Relaxed structures: amorphous Si83N17 at 2.543 g/cm³

A learned potential made each cell by melting and quenching, and DFT then relaxed it at 0 K.

A cell of the glass, at a fixed density (N18Si86), relaxed in r2SCAN+rVV10:
104
Lattice="12.0318 0 0 0 12.0318 0 0 0 12.0318" pbc="T T T"
Si 9.472 7.415 0.05
Si 1.587 6.888 0.29
Si 6.798 11.994 0.342
Si 11.314 10.317 0.705
N 10.934 12.019 0.742
N 8.293 0.746 0.764
N 11.514 2.643 1.22
Si 8.497 4.062 1.296
Si 6.25 4.695 1.291
Si 5.072 2.698 1.388
Si 5.274 10.862 1.762
Si 2.902 11.323 1.826
Si 3.225 3.966 1.902
Si 11.222 1.098 1.958
Si 9.081 6.222 2.037
Si 8.427 1.796 2.147
N 1.881 2.99 2.402
Si 0.278 3.685 2.387
Si 0.712 6.123 2.369
Si 6.265 8.919 2.652
N 5.928 5.463 2.841
Si 10.496 9.486 2.753
N 0.524 0.632 2.915
Si 2.114 1.335 2.931
N 9.867 1.329 3.015
Si 7.06 6.794 3
Si 8.26 10.043 3.015
Si 6.328 1.856 3.186
Si 10.802 7.007 3.408
Si 2.53 9.511 3.417
Si 4.316 5.331 3.491
N 11.345 3.509 3.841
N 3.792 6.91 3.906
Si 2.069 7.233 3.902
N 10.99 10.627 4.004
Si 5.666 11.79 4.013
Si 4.529 8.51 4.158
Si 10.474 2.118 4.425
Si 0.129 11.808 4.362
Si 11.034 4.969 4.751
Si 7.834 11.295 4.925
Si 2.793 1.79 5.148
Si 6.163 3.163 5.099
Si 3.948 3.791 5.23
N 11.509 1.05 5.348
Si 7.295 7.149 5.275
Si 1.905 10.635 5.271
N 9.181 2.57 5.456
Si 10.29 10.135 5.54
Si 11.006 7.964 5.627
Si 3.892 11.857 5.567
N 0.374 5.138 5.826
Si 0.973 6.783 5.986
Si 8.181 1.303 6.138
Si 7.176 5.025 6.101
Si 9.315 4.165 6.199
Si 5.663 8.563 6.212
Si 0.764 1.671 6.395
N 6.611 2.024 6.383
Si 8.988 7.885 6.743
Si 7.512 9.855 6.748
Si 0.41 3.882 7.064
N 4.082 11.174 7.185
Si 4.182 3.872 7.507
Si 2.514 10.408 7.513
Si 10.781 11.127 7.646
Si 5.642 2.043 7.845
Si 5.779 5.433 7.932
Si 9.001 0.523 8.143
Si 1.651 6.72 8.213
Si 0.9 12.025 8.179
Si 5.048 7.632 8.252
Si 10.469 4.058 8.352
Si 2.171 4.403 8.449
Si 5.063 11.926 8.409
Si 9.611 6.501 8.476
Si 7.267 11.112 8.696
Si 2.934 8.491 8.933
Si 10.368 9.269 8.97
Si 11.667 7.417 9.122
Si 9.282 2.347 9.571
Si 6.845 2.478 9.847
Si 6.48 4.73 10.017
Si 8.192 6.517 10.313
Si 1.625 0.464 10.4
Si 6.092 7.645 10.354
Si 1.647 3.693 10.536
Si 11.457 4.579 10.51
Si 3.975 12.004 10.471
N 10.225 1.647 10.873
Si 7.37 10.314 10.877
N 1.127 2.05 10.952
Si 8.918 4.339 11.044
N 6.027 9.204 11.063
Si 9.58 9.742 11.152
Si 11.558 6.72 11.302
Si 2.623 8.787 11.306
Si 5.398 1.542 11.432
Si 11.559 2.519 11.537
Si 5.157 5.816 11.552
Si 9.593 0.257 11.706
Si 4.587 9.959 11.656
Si 2.957 5.038 11.891
Si 1.476 10.705 11.988

A cell of the glass, at a fixed density (N16Si81), relaxed in r2SCAN+rVV10:
97
Lattice="11.7731 0 0 0 11.7731 0 0 0 11.7731" pbc="T T T"
Si 0.106 10.526 0.28
Si 8.447 9.521 0.515
Si 3.243 1.603 0.569
Si 11.085 4.331 0.663
N 4.315 4.625 0.805
Si 1.354 5.402 0.885
Si 1.139 0.723 1.117
Si 3.583 8.307 1.164
Si 5.026 0.328 1.293
Si 4.892 6.251 1.426
Si 9.016 1.363 1.581
Si 11.221 2.194 1.63
Si 1.381 7.656 1.581
Si 7.48 3.218 1.8
Si 10.329 9.69 1.837
Si 3.413 3.625 1.907
N 1.9 4.353 2.202
Si 6.923 9.176 2.198
Si 1.646 10.51 2.234
Si 4.712 10.022 2.304
Si 10.468 5.234 2.727
Si 10.146 7.531 2.741
Si 6.036 1.694 2.841
Si 7.848 7.243 3.135
Si 8.191 4.931 3.193
Si 7.98 0.699 3.586
Si 0.217 1.593 3.774
Si 4.899 6.167 3.835
Si 4.309 2.799 3.851
Si 1.475 4.459 3.906
Si 1.392 8.028 4.016
Si 8.057 10.192 3.987
Si 0.134 11.079 3.962
N 11.523 4.748 4.066
Si 2.721 6.237 4.642
Si 4.314 10.447 4.572
Si 2.232 2.309 4.772
Si 10.992 7.906 4.875
Si 5.114 8.234 4.966
Si 10.117 10.038 4.959
Si 7.401 8.264 5.195
Si 8.633 1.997 5.346
Si 8.529 4.348 5.373
Si 2.246 9.746 5.416
N 0.971 10.873 5.549
Si 10.894 2.135 5.713
Si 10.876 4.449 5.692
Si 4.784 3.941 5.822
Si 5.18 0.147 6.298
N 10.152 10.623 6.634
Si 3.687 2.028 6.724
Si 3.205 5.412 6.761
Si 7.363 0.849 6.903
Si 6.807 4.536 6.879
Si 11.756 11.279 6.888
N 11.592 1.201 6.979
N 11.608 5.41 6.958
Si 10.917 7.037 7.045
N 2.518 9.017 6.997
Si 4.193 8.483 7.097
Si 7.766 7.371 7.302
N 6.534 6.13 7.56
N 9.335 6.793 7.801
Si 8.888 10.988 7.79
Si 1.185 4.926 7.924
Si 4.855 6.495 7.993
Si 5.336 10.264 7.97
N 0.118 7.968 8.156
Si 7.352 2.73 8.276
N 1.183 3.249 8.33
Si 1.404 9.138 8.324
N 0.706 10.729 8.341
Si 11.713 2.078 8.452
Si 7.403 9.281 8.575
Si 2.74 2.686 8.869
Si 9.571 2.641 9.178
N 1.158 5.788 9.438
Si 9.539 6.536 9.567
Si 0.432 0.062 9.687
Si 9.757 0.336 9.745
Si 0.004 7.085 9.681
N 2.119 8.88 9.902
N 3.198 3.956 9.999
Si 4.55 11.021 9.982
Si 2.683 0.708 10.167
Si 4.459 6.801 10.216
Si 6.244 2.606 10.304
Si 2.463 5.468 10.532
Si 7.952 8.029 10.571
Si 9.508 4.422 10.679
Si 3.714 8.949 10.662
Si 6.229 0.427 11.105
Si 4.327 3.497 11.211
Si 0.917 8.574 11.192
Si 6.422 6.417 11.441
Si 7.359 4.243 11.517
Si 8.419 11.687 11.567

A cell of the glass, at a fixed density (N18Si85), relaxed in r2SCAN+rVV10:
103
Lattice="11.9895 0 0 0 11.9895 0 0 0 11.9895" pbc="T T T"
Si 3.387 3.81 0.48
Si 0.237 8.386 0.462
Si 9.844 10.784 0.546
Si 7.687 10.006 0.616
Si 5.676 4.394 0.681
N 3.418 8.482 1.144
Si 1.127 0.379 1.297
Si 7.596 7.795 1.273
Si 9.205 0.865 1.35
N 9.281 7.371 1.392
Si 2.08 7.415 1.475
Si 10.314 8.77 1.681
Si 4.969 11.505 1.687
Si 0.329 3.317 1.774
Si 9.587 5.7 1.754
Si 7.254 11.753 2.192
Si 4.514 9.197 2.268
Si 11.212 1.392 2.442
Si 3.106 0.748 2.573
Si 2.601 3.102 2.56
Si 6.841 4.415 2.846
Si 11.666 5.253 2.931
N 8.498 5.015 2.971
Si 6.359 7.89 3.203
Si 6.175 2.195 3.344
Si 1.501 6.75 3.496
Si 10.396 9.21 3.932
N 10.903 4.774 4.429
Si 5.714 5.885 4.41
Si 7.507 11.234 4.41
Si 9.256 5.277 4.531
Si 0.577 8.629 4.467
Si 3.959 9.139 4.511
Si 3.571 6.849 4.671
Si 2.795 0.163 4.797
Si 10.859 1.014 4.775
Si 5.21 3.525 4.89
Si 2.504 3.689 4.936
Si 6.222 9.422 4.953
N 0.928 2.982 5.124
Si 9.68 11.058 5.139
Si 9.454 7.496 5.238
Si 6.597 1.105 5.448
Si 2.086 10.052 5.41
Si 0.994 1.299 5.633
Si 11.462 3.688 5.618
N 10.274 2.415 5.69
N 8.433 4.446 5.814
Si 11.554 7.553 6.233
Si 4.47 0.429 6.41
Si 2.883 5.542 6.372
Si 7.103 5.425 6.463
Si 3.815 2.633 6.597
Si 8.893 2.954 6.581
N 7.631 1.783 6.673
Si 8.116 7.45 7.116
N 11.708 4.413 7.164
Si 0.731 5.847 7.197
Si 6.518 9.134 7.205
Si 9.906 10.685 7.44
Si 2.063 9.702 7.716
Si 11.683 9.17 7.841
Si 1.007 0.934 7.949
N 9.411 3.27 8.243
Si 4.801 8.002 8.19
N 3.055 8.361 8.202
Si 3.033 11.729 8.242
Si 7.272 1.084 8.264
Si 4.319 5.584 8.268
Si 7.689 10.765 8.388
Si 10.816 4.199 8.612
Si 6.467 4.655 8.598
Si 10.885 0.31 8.759
Si 3.451 3.341 8.788
N 1.115 6.352 8.81
Si 2.672 6.944 9.122
Si 9.273 6.997 9.128
Si 5.662 2.542 9.243
Si 9.229 1.854 9.306
N 10.586 5.796 9.255
Si 1.3 2.541 9.536
N 11.784 3.385 9.841
Si 10.645 8.78 9.855
Si 0.003 6.365 10.107
Si 7.826 5.66 10.322
Si 5.478 8.442 10.413
Si 3.333 11.825 10.549
Si 6.767 10.406 10.553
Si 11.082 10.919 10.611
N 2.731 7.206 10.821
N 11.635 7.808 10.913
N 2.626 10.28 11.117
N 0.654 5.388 11.366
Si 3.443 8.739 11.407
Si 5.409 0.148 11.459
Si 2.209 1.724 11.54
Si 6.327 2.392 11.476
Si 11.658 3.988 11.513
Si 8.646 2.263 11.56
Si 6.287 6.582 11.741
Si 9.341 4.459 11.773
Si 2.243 5.836 11.88
Si 1.041 10.497 11.863

A cell of the glass, at a fixed density (N16Si81), relaxed in r2SCAN+rVV10:
97
Lattice="11.7731 0 0 0 11.7731 0 0 0 11.7731" pbc="T T T"
Si 10.186 9.888 0.068
Si 9.341 0.337 0.341
Si 7.108 11.716 0.725
Si 10.401 5.526 0.843
N 7.881 3.114 0.917
Si 3.501 1.386 0.962
N 10.63 3.778 1.107
Si 3.982 5.971 1.092
Si 2.061 7.387 1.119
Si 6.516 2.096 1.319
Si 1.852 9.738 1.28
Si 3.836 10.844 1.313
Si 8.197 6.152 1.419
Si 0.421 3.258 1.702
N 9.676 1.247 1.827
Si 9.305 2.936 1.811
Si 7.203 8.273 1.864
Si 0.362 6.23 2.223
Si 10.063 9.733 2.458
Si 7.808 10.44 2.633
N 0.428 1.83 2.709
N 1.005 4.628 2.652
Si 10.802 0.87 3.046
Si 3.486 2.442 3.045
N 11.165 10.964 3.069
Si 1.077 10.589 3.315
N 9.051 3.554 3.416
Si 4.57 5.899 3.395
Si 5.711 2.123 3.481
Si 8.001 4.98 3.454
Si 10.669 7.661 3.504
Si 5.627 8.008 3.547
Si 4.476 10.072 3.462
Si 1.726 1.084 3.695
Si 2.219 4.362 3.877
Si 6.186 11.591 3.991
N 3.019 5.871 4.245
Si 6.007 4.267 4.42
N 10.295 1.386 4.61
N 1.298 9.487 4.628
Si 8.874 6.791 4.675
Si 9.664 2.98 4.927
Si 2.95 9.366 5.2
N 1.584 3.723 5.34
Si 0.024 8.476 5.313
Si 7.146 8.178 5.357
N 10.626 4.254 5.682
Si 2.985 6.897 5.711
Si 1.465 2.028 5.834
Si 10.255 0.355 6.054
N 8.4 2.727 6.092
Si 6.204 0.168 6.217
Si 0.443 4.609 6.287
Si 9.596 5.501 6.452
Si 8.217 1.098 6.692
Si 10.603 9.933 6.734
Si 5.765 4.1 6.812
Si 0.86 6.88 6.799
Si 6.914 9.887 6.96
Si 2.893 10.789 7.116
Si 4.61 6.083 7.238
Si 8.059 3.964 7.289
Si 2.955 1.329 7.427
Si 5.144 1.868 7.396
Si 11.458 1.827 7.46
Si 6.406 7.449 7.527
N 5.713 9.043 7.907
Si 0.755 10.271 7.979
Si 10.413 6.695 8.288
Si 8.787 10.088 8.294
Si 0.821 3.948 8.523
Si 4.38 9.859 8.634
Si 8.094 0.482 8.924
Si 8.176 6.879 9.109
Si 3.951 6.95 9.308
N 3.382 8.618 9.322
Si 5.754 0.851 9.446
Si 1.706 1.953 9.387
Si 9.062 3.244 9.368
Si 0.195 0.214 9.505
Si 1.634 8.79 9.541
Si 10.772 4.759 9.696
Si 2.404 5.307 9.657
N 4.918 11.101 9.77
Si 9.936 1.235 10.082
Si 8.588 8.881 10.318
Si 10.708 6.878 10.708
Si 1.199 6.921 10.772
Si 7.438 3.467 11.036
Si 7.311 5.716 10.995
Si 5.182 2.468 11.145
Si 5.318 6.786 11.139
Si 0.644 10.265 11.143
Si 3.495 4.174 11.373
Si 5.378 10.614 11.395
Si 6.519 8.698 11.469
Si 1.859 2.573 11.687

A cell of the glass, at a fixed density (N18Si85), relaxed in r2SCAN+rVV10:
103
Lattice="11.9895 0 0 0 11.9895 0 0 0 11.9895" pbc="T T T"
Si 4.284 0.165 0.035
Si 4.208 7.053 0.142
Si 10.768 7.495 0.051
N 1.724 9.736 0.287
Si 6.667 0.674 0.374
Si 4.762 9.929 0.38
Si 8.763 3.783 0.547
N 10.48 9.21 0.469
Si 2.174 2.95 0.725
N 3.432 4.152 0.681
Si 6.915 9.081 0.692
Si 6.595 2.963 0.8
Si 0.834 11.08 1.039
N 5.372 6.128 1.071
Si 10.612 2.557 1.223
Si 0.277 4.179 1.232
Si 2.838 8.748 1.27
Si 2.525 0.75 1.534
Si 4.907 4.476 1.544
Si 6.789 6.945 1.71
Si 7.521 10.98 1.903
Si 8.681 5.504 2.025
Si 10.361 9.772 2.119
Si 10.562 6.836 2.259
N 11.896 10.59 2.428
N 9.14 10.963 2.601
Si 0.472 5.647 3.014
Si 2.06 7.362 2.974
N 10.097 8.346 3.085
Si 3.882 10.181 3.097
Si 5.794 11.486 3.361
Si 10.151 2.192 3.588
Si 3.045 1.289 3.734
Si 5.281 1.804 3.781
Si 4.656 4.313 3.838
Si 8.542 4.012 3.863
Si 6.834 7.316 3.975
Si 9.54 11.903 4.042
Si 2.096 3.353 4.089
Si 0.291 10.602 4.135
Si 3.949 6.618 4.15
Si 9.092 7.892 4.474
Si 6.644 5.081 4.711
Si 1.136 8.514 4.749
Si 5.008 8.726 4.744
N 10.791 11.062 4.932
Si 0.007 2.797 4.978
Si 9.605 5.649 5.097
Si 2.116 11.719 5.141
N 8.239 0.233 5.168
Si 11.797 5.111 5.221
Si 6.646 11.547 5.54
Si 2.972 9.612 5.68
Si 3.43 3.843 5.924
Si 5.288 1.38 6.101
Si 8.695 1.649 6.134
Si 3.062 6.098 6.201
Si 0.893 6.825 6.358
Si 8.857 8.978 6.596
Si 6.529 9.457 6.65
Si 10.513 10.685 6.671
N 1.536 0.204 6.793
Si 0.413 1.573 6.948
Si 6.775 5.087 7.03
Si 6.876 2.746 7.091
Si 9.116 5.364 7.322
N 2.72 9.627 7.414
N 11.9 10.02 7.534
Si 10.283 0.808 7.614
N 3.729 6.962 7.583
Si 1.477 10.795 7.834
N 0.982 7.471 8.011
Si 3.61 3.271 8.149
Si 9.64 7.459 8.213
Si 2.606 8.091 8.245
Si 4.376 1.091 8.307
Si 5.242 6.418 8.301
Si 1.338 3.159 8.406
Si 11.68 8.555 8.497
Si 6.078 8.536 8.846
Si 9.84 3.89 9.017
Si 6.44 1.772 9.151
Si 11.988 4.517 9.603
Si 8.994 10.548 9.572
N 1.808 11.04 9.56
Si 9.815 1.626 9.736
Si 4.427 4.777 9.718
N 2.739 8.45 9.94
Si 2.904 0.346 9.997
N 11.932 9.107 10.164
Si 7.881 0.452 10.336
Si 6.291 3.656 10.545
Si 8.362 4.809 10.51
Si 9.048 7.034 10.459
Si 4.416 8.651 10.458
Si 7.696 8.869 10.498
Si 1.572 9.59 10.545
Si 1.462 2.19 10.602
Si 10.79 10.197 11.045
Si 11.449 1.223 11.387
Si 2.917 5.328 11.429
Si 0.554 5.767 11.471
N 11.685 11.526 11.764

A cell of the glass, at a fixed density (N16Si81), relaxed in r2SCAN+rVV10:
97
Lattice="11.7731 0 0 0 11.7731 0 0 0 11.7731" pbc="T T T"
Si 5.524 5.929 0.087
Si 10.312 0.346 0.44
N 1.156 9.677 0.582
Si 8.105 11.455 0.679
N 4.383 7.017 0.845
Si 9.861 4.202 0.883
Si 9.768 7.904 0.862
Si 7.55 4.107 1.071
Si 4.902 8.648 1.089
Si 2.496 10.607 1.214
N 6.821 5.741 1.32
Si 0.214 8.489 1.444
Si 5.852 0.568 1.728
Si 1.004 6.335 1.653
N 3.64 9.482 1.906
Si 3.288 6.295 2.002
N 6.359 8.58 2.001
Si 3.641 3.997 2.051
Si 1.561 2.893 2.154
N 8.911 7.576 2.346
Si 7.237 7.084 2.401
Si 11.305 0.268 2.474
Si 1.818 0.585 2.692
Si 6.975 2.445 2.7
Si 7.173 10.031 2.666
Si 11.171 3.798 2.812
Si 3.288 8.833 3.487
N 3.505 7.088 3.561
Si 9.017 8.84 3.587
Si 5.198 3.549 3.74
Si 10.831 10.193 3.674
Si 10.515 1.828 3.937
Si 0.389 6.883 3.942
Si 5.766 11.45 3.932
Si 1.034 9.088 4.058
Si 8.318 2.054 4.596
Si 2.057 4.098 4.724
N 10.658 6.519 4.713
Si 10.437 4.792 4.793
Si 7.161 6.946 4.843
Si 2.536 6.364 4.868
Si 2.277 0.797 4.965
Si 4.618 9.821 5.1
Si 3.883 2.458 5.315
Si 6.149 4.947 5.42
Si 9.38 7.433 5.509
Si 6.875 0.64 5.75
Si 0.09 1.222 5.772
Si 8.374 4.041 5.807
Si 10.986 10.832 5.968
Si 6.297 8.661 6.282
Si 1.153 9.626 6.33
Si 3.025 10.911 6.34
Si 0.256 4.226 6.438
Si 1.989 7.583 6.84
Si 2.73 3.676 6.981
Si 7.445 10.63 7.123
Si 5.316 1.823 7.167
Si 5.043 5.288 7.529
Si 0.375 6.164 7.731
Si 11.503 2.386 7.769
N 3.333 5.061 7.764
Si 10.018 7.192 7.918
Si 9.664 10.801 7.866
Si 5.423 7.471 8.133
Si 3.863 0.241 8.172
Si 8.435 3.694 8.176
Si 1.874 2.387 8.633
Si 6.177 3.535 8.619
Si 3.236 7.825 8.837
N 10.291 0.227 9.011
N 2.587 0.891 9.118
Si 2.257 5.754 9.127
N 4.715 10.951 9.207
Si 6.458 10.95 9.182
Si 9.585 1.869 9.279
Si 8.752 5.781 9.315
Si 10.118 9.081 9.308
N 11.678 9.699 9.837
Si 6.698 6.815 9.946
N 2.719 9.045 9.98
Si 11.436 11.384 10.249
Si 2.415 3.872 10.383
Si 7.528 0.894 10.46
Si 6.718 9.057 10.528
Si 3.933 10.184 10.509
Si 1.872 0.516 10.654
Si 1.143 8.919 10.759
Si 6.427 2.926 10.96
Si 0.621 6.615 11.126
Si 10.562 2.478 11.316
Si 10.126 6.048 11.254
Si 8.773 9.484 11.321
N 5.209 9.417 11.376
N 3.051 11.299 11.496
Si 4.413 3.826 11.604
Si 1.093 2.536 11.661
